Relaxed structures: ScHf3Zr2

In ScHf3Zr2, every Zr atom was replaced by Ti, Nb or Ta. Each began in the structure of ScHf3Zr2, and the atoms and the lattice relaxed within its symmetry.

ScHf3Zr2 (P-62m), relaxed in rMS-RPBEl (VASP):
{"group": "P-62m", "cell": {"a": 5.586, "c": 5.072}, "sites": [["Hf", "3g", 0, 0.3389, 0.5], ["Sc", "1a", 0, 0, 0], ["Zr", "2c", "1/3", "2/3", 0]]}

ScHf3Zr2 (P-62m), relaxed in rev-vdW-DF2 (CP2K):
{"group": "P-62m", "cell": {"a": 5.563, "c": 5.087}, "sites": [["Hf", "3g", 0, 0.3365, 0.5], ["Sc", "1a", 0, 0, 0], ["Zr", "2c", "1/3", "2/3", 0]]}

ScHf3Ti2 (P-62m), relaxed in PBEsol (our DFT code):
{"group": "P-62m", "cell": {"a": 5.384, "c": 4.821}, "sites": [["Hf", "3g", 0, 0.3471, 0.5], ["Sc", "1a", 0, 0, 0], ["Ti", "2c", "1/3", "2/3", 0]]}

ScHf3Ti2 (P-62m), relaxed in rMS-RPBEl (VASP):
{"group": "P-62m", "cell": {"a": 5.441, "c": 4.896}, "sites": [["Hf", "3g", 0, 0.3488, 0.5], ["Sc", "1a", 0, 0, 0], ["Ti", "2c", "1/3", "2/3", 0]]}

ScHf3Ti2 (P-62m), relaxed in rev-vdW-DF2 (CP2K):
{"group": "P-62m", "cell": {"a": 5.43, "c": 4.868}, "sites": [["Hf", "3g", 0, 0.3469, 0.5], ["Sc", "1a", 0, 0, 0], ["Ti", "2c", "1/3", "2/3", 0]]}

ScHf3Nb2 (P-62m), relaxed in PBEsol (our DFT code):
{"group": "P-62m", "cell": {"a": 5.386, "c": 4.879}, "sites": [["Hf", "3g", 0, 0.3513, 0.5], ["Nb", "2c", "1/3", "2/3", 0], ["Sc", "1a", 0, 0, 0]]}

ScHf3Nb2 (P-62m), relaxed in rMS-RPBEl (VASP):
{"group": "P-62m", "cell": {"a": 5.445, "c": 4.907}, "sites": [["Hf", "3g", 0, 0.3547, 0.5], ["Nb", "2c", "1/3", "2/3", 0], ["Sc", "1a", 0, 0, 0]]}

ScHf3Nb2 (P-62m), relaxed in rev-vdW-DF2 (CP2K):
{"group": "P-62m", "cell": {"a": 5.438, "c": 4.923}, "sites": [["Hf", "3g", 0, 0.3499, 0.5], ["Nb", "2c", "1/3", "2/3", 0], ["Sc", "1a", 0, 0, 0]]}

ScHf3Ta2 (P-62m), relaxed in PBEsol (our DFT code):
{"group": "P-62m", "cell": {"a": 5.366, "c": 4.901}, "sites": [["Hf", "3g", 0, 0.3532, 0.5], ["Sc", "1a", 0, 0, 0], ["Ta", "2c", "1/3", "2/3", 0]]}

ScHf3Ta2 (P-62m), relaxed in rMS-RPBEl (VASP):
{"group": "P-62m", "cell": {"a": 5.418, "c": 4.922}, "sites": [["Hf", "3g", 0, 0.3569, 0.5], ["Sc", "1a", 0, 0, 0], ["Ta", "2c", "1/3", "2/3", 0]]}

ScHf3Ta2 (P-62m), relaxed in rev-vdW-DF2 (CP2K):
{"group": "P-62m", "cell": {"a": 5.412, "c": 4.945}, "sites": [["Hf", "3g", 0, 0.3518, 0.5], ["Sc", "1a", 0, 0, 0], ["Ta", "2c", "1/3", "2/3", 0]]}

ScHf3Nb2 (P-62m), held on the lattice of ScHf3Zr2, relaxed in r2SCAN (our DFT code):
{"group": "P-62m", "cell": {"a": 5.591, "c": 5.08}, "sites": [["Hf", "3g", 0, 0.3541, 0.5], ["Nb", "2c", "1/3", "2/3", 0], ["Sc", "1a", 0, 0, 0]]}

ScHf3Nb2 (P-62m), held on the lattice of ScHf3Zr2, relaxed in PBEsol (our DFT code):
{"group": "P-62m", "cell": {"a": 5.512, "c": 5.022}, "sites": [["Hf", "3g", 0, 0.3545, 0.5], ["Nb", "2c", "1/3", "2/3", 0], ["Sc", "1a", 0, 0, 0]]}

ScHf3Nb2 (P-62m), held on the lattice of ScHf3Zr2, relaxed in rMS-RPBEl (VASP):
{"group": "P-62m", "cell": {"a": 5.586, "c": 5.072}, "sites": [["Hf", "3g", 0, 0.3585, 0.5], ["Nb", "2c", "1/3", "2/3", 0], ["Sc", "1a", 0, 0, 0]]}

ScHf3Nb2 (P-62m), held on the lattice of ScHf3Zr2, relaxed in rev-vdW-DF2 (CP2K):
{"group": "P-62m", "cell": {"a": 5.563, "c": 5.087}, "sites": [["Hf", "3g", 0, 0.3524, 0.5], ["Nb", "2c", "1/3", "2/3", 0], ["Sc", "1a", 0, 0, 0]]}
